Relaxed structures: I4/mcm SrS2(100) on P42/mnm TiO2(100)

2 cells of SrS2(100) on 7 of TiO2(100), with [01-1] along [02-1]; the film is strained by +4.5% and −2.4% in the plane and −1.7% along its normal. The learned potential PET-MAD placed the film on the substrate, for up to three pairs of terminations. DFT then relaxed up to 6 Å on each side of the interface, with the rest of the substrate held and the rest of the film rigid, and the same atoms of each slab alone.

The interface (112 O, 48 S, 24 Sr and 56 Ti atoms), relaxed in r2SCAN+rVV10:
240
Lattice="2.9574 9.175 0 -8.8722 4.5875 0 0 0 50.4" pbc="T T F"
O -2.959 1.715 7.303
O -0.002 1.715 7.303
O -5.917 6.302 7.303
O -2.959 6.302 7.303
O -0.002 6.302 7.303
O -5.917 10.89 7.303
O -2.959 10.89 7.303
Ti -1.482 2.211 8.278
Ti -7.397 6.798 8.278
Ti -4.44 6.799 8.278
Ti -1.482 6.798 8.278
Ti 1.475 6.798 8.278
Ti -4.44 11.386 8.278
Ti -1.482 11.386 8.278
O -5.912 3.413 9.06
O -2.955 3.413 9.06
O 0.003 3.413 9.06
O -5.912 8 9.06
O -2.955 8 9.06
O 0.003 8 9.06
O -5.912 12.588 9.06
O -1.478 1.005 9.646
O -7.393 5.592 9.646
O -4.435 5.592 9.646
O -1.478 5.592 9.646
O 1.48 5.592 9.646
O -4.435 10.18 9.646
O -1.478 10.18 9.646
Ti -5.925 4.555 10.52
Ti -2.967 4.555 10.52
Ti -0.01 4.555 10.52
Ti -5.925 9.142 10.52
Ti -2.967 9.142 10.52
Ti -0.01 9.142 10.52
Ti 2.948 9.142 10.52
O -4.437 3.74 11.415
O -1.479 3.74 11.415
O -7.394 8.327 11.415
O -4.437 8.327 11.415
O -1.479 8.327 11.415
O 1.478 8.327 11.415
O -4.437 12.915 11.415
O 0 1.45 11.929
O -5.914 6.037 11.929
O -2.957 6.037 11.929
O 0 6.037 11.929
O -5.914 10.625 11.929
O -2.957 10.625 11.929
O 0 10.625 11.929
Ti -4.436 2.294 12.833
Ti -1.479 2.294 12.833
Ti -7.394 6.881 12.833
Ti -4.436 6.881 12.833
Ti -1.479 6.881 12.833
Ti 1.479 6.881 12.833
Ti -4.436 11.469 12.833
O -5.915 3.192 13.731
O -2.957 3.192 13.731
O 0 3.192 13.731
O -5.915 7.779 13.731
O -2.957 7.779 13.731
O 0 7.779 13.731
O -5.915 12.367 13.731
O -1.479 0.898 14.229
O -7.394 5.485 14.229
O -4.436 5.485 14.229
O -1.479 5.485 14.229
O 1.479 5.485 14.229
O -4.436 10.073 14.229
O -1.479 10.073 14.229
Ti 0 0 15.127
Ti -5.915 4.588 15.127
Ti -2.957 4.588 15.127
Ti 0 4.588 15.127
Ti -5.915 9.175 15.127
Ti -2.957 9.175 15.127
Ti 0 9.175 15.127
O -4.436 3.689 16.025
O -1.479 3.689 16.025
O -7.394 8.277 16.025
O -4.436 8.277 16.025
O -1.479 8.277 16.025
O 1.479 8.277 16.025
O -4.436 12.864 16.025
O 0 1.396 16.523
O -5.915 5.983 16.523
O -2.957 5.983 16.523
O 0 5.983 16.523
O -5.915 10.571 16.523
O -2.957 10.571 16.523
O 0 10.571 16.523
Ti -4.436 2.294 17.421
Ti -1.479 2.294 17.421
Ti -7.394 6.881 17.421
Ti -4.436 6.881 17.421
Ti -1.479 6.881 17.421
Ti 1.479 6.881 17.421
Ti -4.436 11.469 17.421
O -5.915 3.192 18.319
O -2.957 3.192 18.319
O 0 3.192 18.319
O -5.915 7.779 18.319
O -2.957 7.779 18.319
O 0 7.779 18.319
O -5.915 12.367 18.319
O -1.479 0.898 18.816
O -7.394 5.485 18.816
O -4.436 5.485 18.816
O -1.479 5.485 18.816
O 1.479 5.485 18.816
O -4.436 10.073 18.816
O -1.479 10.073 18.816
Ti 0 0 19.714
Ti -5.915 4.588 19.714
Ti -2.957 4.588 19.714
Ti 0 4.588 19.714
Ti -5.915 9.175 19.714
Ti -2.957 9.175 19.714
Ti 0 9.175 19.714
O -4.433 3.693 20.609
O -1.495 3.72 20.616
O -7.388 8.283 20.574
O -4.43 8.289 20.619
O -1.483 8.282 20.589
O 1.479 8.289 20.58
O -4.439 12.896 20.622
O -0.062 1.436 21.077
O -0.007 5.989 21.109
O -5.88 10.575 21.135
O -5.867 5.961 21.156
O -2.97 5.999 21.151
O -0.014 10.54 21.217
O -2.943 10.567 21.16
Ti -7.411 6.715 21.961
Ti -1.442 6.832 21.962
Ti 1.571 6.913 22.018
Ti -4.376 6.952 22.023
Ti -1.541 11.448 22.019
Ti -1.528 2.311 22.051
Ti -4.498 11.531 22.123
O -5.973 7.837 22.841
O 0.028 7.885 22.786
O -5.95 3.285 22.884
O -2.948 3.319 22.895
O 0.056 3.267 22.876
O -2.939 7.859 22.904
O -5.921 12.385 22.927
O -7.529 5.524 23.345
O 1.456 5.654 23.42
O -1.402 1.16 23.535
O -1.41 5.659 23.47
O -4.409 5.749 23.574
O -4.412 10.214 23.57
O -1.536 10.295 23.575
Ti 0.007 9.217 24
Ti 0.028 4.528 24.146
Ti -5.815 4.675 24.132
Ti -5.868 9.113 24.125
Ti -2.875 4.546 24.377
Ti -2.958 9.015 24.464
Ti 0.019 0.412 24.938
O -4.449 3.784 25.099
O -4.58 8.267 25.132
O -1.341 8.405 25.114
O -1.383 3.933 25.188
O -7.306 8.818 25.382
O 1.213 8.869 25.376
O -6.859 5.089 25.566
S -3.102 5.894 26.617
S -0.049 2.019 26.703
S -3.055 10.107 26.761
S -5.768 12.503 26.789
Sr -5.91 6.841 27.038
Sr -0.292 8.794 27.348
Sr -4.521 3.329 27.461
Sr 1.463 5.496 27.471
S -1.686 2.085 27.95
S -1.526 6.164 27.956
S -4.462 9.321 28.081
S -7.358 3.885 28.227
S -7.43 7.988 29.537
S -4.547 5.276 29.635
S 1.307 7.468 29.644
S -1.512 10.38 29.667
Sr -0.078 0.839 30.275
Sr -3.013 7.756 30.328
Sr -1.578 4.269 30.354
Sr -4.502 11.181 30.442
S -6.056 8.579 31.031
S -3.03 1.708 31.122
S -5.937 4.653 31.095
S -0.099 6.872 31.099
S -0.096 2.852 32.628
S -3.018 5.75 32.63
S -3.053 9.734 32.628
S -5.976 12.631 32.63
Sr -4.511 3.154 33.334
Sr 1.404 5.447 33.334
Sr -5.994 6.596 33.36
Sr -0.079 8.89 33.36
S -1.541 2.309 34.069
S -7.481 3.997 34.063
S -1.566 6.291 34.063
S -4.498 9.191 34.069
S -4.532 5.146 35.628
S 1.383 7.44 35.628
S -7.455 8.044 35.63
S -1.54 10.338 35.63
Sr -0.075 0.86 36.333
Sr -3.032 7.741 36.333
Sr -1.558 4.302 36.36
Sr -4.515 11.183 36.36
S -3.045 1.703 37.063
S -5.977 4.603 37.068
S -0.062 6.897 37.068
S -6.002 8.584 37.063
S -0.067 2.866 38.584
S -3.044 5.739 38.582
S -3.025 9.748 38.584
S -6.002 12.62 38.582
Sr -4.51 3.154 39.369
Sr 1.404 5.448 39.369
Sr -5.992 6.593 39.391
Sr -0.077 8.887 39.391
S -1.474 2.32 40.062
S -7.55 3.987 40.058
S -1.635 6.281 40.058
S -4.432 9.202 40.062
S -4.608 5.122 41.729
S 1.307 7.416 41.729
S -7.373 8.065 41.728
S -1.458 10.359 41.728
Sr -0.077 0.858 42.242
Sr -1.555 4.301 42.249
Sr -3.034 7.74 42.242
Sr -4.512 11.182 42.249
S -2.901 1.742 43.092
S -6.12 4.559 43.098
S -0.205 6.853 43.098
S -5.859 8.623 43.092

The strained slab of I4/mcm SrS2(100) alone (48 S and 24 Sr atoms), relaxed in r2SCAN+rVV10:
72
Lattice="2.9574 9.175 0 -8.8722 4.5875 0 0 0 30.24" pbc="T T F"
S 0.047 2.885 6.886
S -3.192 5.698 6.886
S -2.911 9.766 6.886
S -6.149 12.579 6.886
Sr -4.532 3.145 7.736
Sr 1.383 5.439 7.736
Sr -6.009 6.587 7.741
Sr -0.094 8.881 7.741
S -1.486 2.323 8.243
S -7.574 3.969 8.241
S -1.659 6.263 8.241
S -4.444 9.204 8.243
S -4.619 5.125 9.907
S 1.296 7.419 9.907
S -7.401 8.047 9.908
S -1.486 10.341 9.908
Sr -0.095 0.851 10.571
Sr -1.574 4.293 10.594
Sr -3.052 7.733 10.571
Sr -4.531 11.175 10.594
S -3.041 1.71 11.387
S -6.018 4.582 11.389
S -0.103 6.876 11.389
S -5.999 8.591 11.387
S -0.114 2.844 12.901
S -3.036 5.742 12.903
S -3.071 9.725 12.901
S -5.994 12.623 12.903
Sr -4.529 3.145 13.607
Sr 1.386 5.439 13.607
Sr -6.012 6.587 13.633
Sr -0.097 8.881 13.633
S -1.559 2.301 14.342
S -7.499 3.988 14.336
S -1.584 6.282 14.336
S -4.516 9.182 14.342
S -4.55 5.138 15.901
S 1.365 7.431 15.901
S -7.472 8.035 15.903
S -1.558 10.329 15.903
Sr -0.093 0.851 16.606
Sr -1.576 4.294 16.633
Sr -3.05 7.733 16.606
Sr -4.533 11.175 16.633
S -3.063 1.694 17.336
S -5.995 4.595 17.341
S -0.08 6.888 17.341
S -6.02 8.576 17.336
S -0.085 2.858 18.857
S -3.062 5.73 18.856
S -3.042 9.739 18.857
S -6.02 12.611 18.856
Sr -4.528 3.146 19.642
Sr 1.387 5.439 19.642
Sr -6.009 6.585 19.664
Sr -0.095 8.879 19.664
S -1.492 2.312 20.335
S -7.568 3.979 20.331
S -1.653 6.272 20.331
S -4.45 9.193 20.335
S -4.626 5.114 22.003
S 1.289 7.407 22.003
S -7.391 8.056 22.001
S -1.476 10.35 22.001
Sr -0.095 0.85 22.516
Sr -1.573 4.292 22.522
Sr -3.052 7.731 22.516
Sr -4.53 11.174 22.522
S -2.919 1.734 23.365
S -6.138 4.551 23.372
S -0.223 6.844 23.372
S -5.877 8.615 23.365
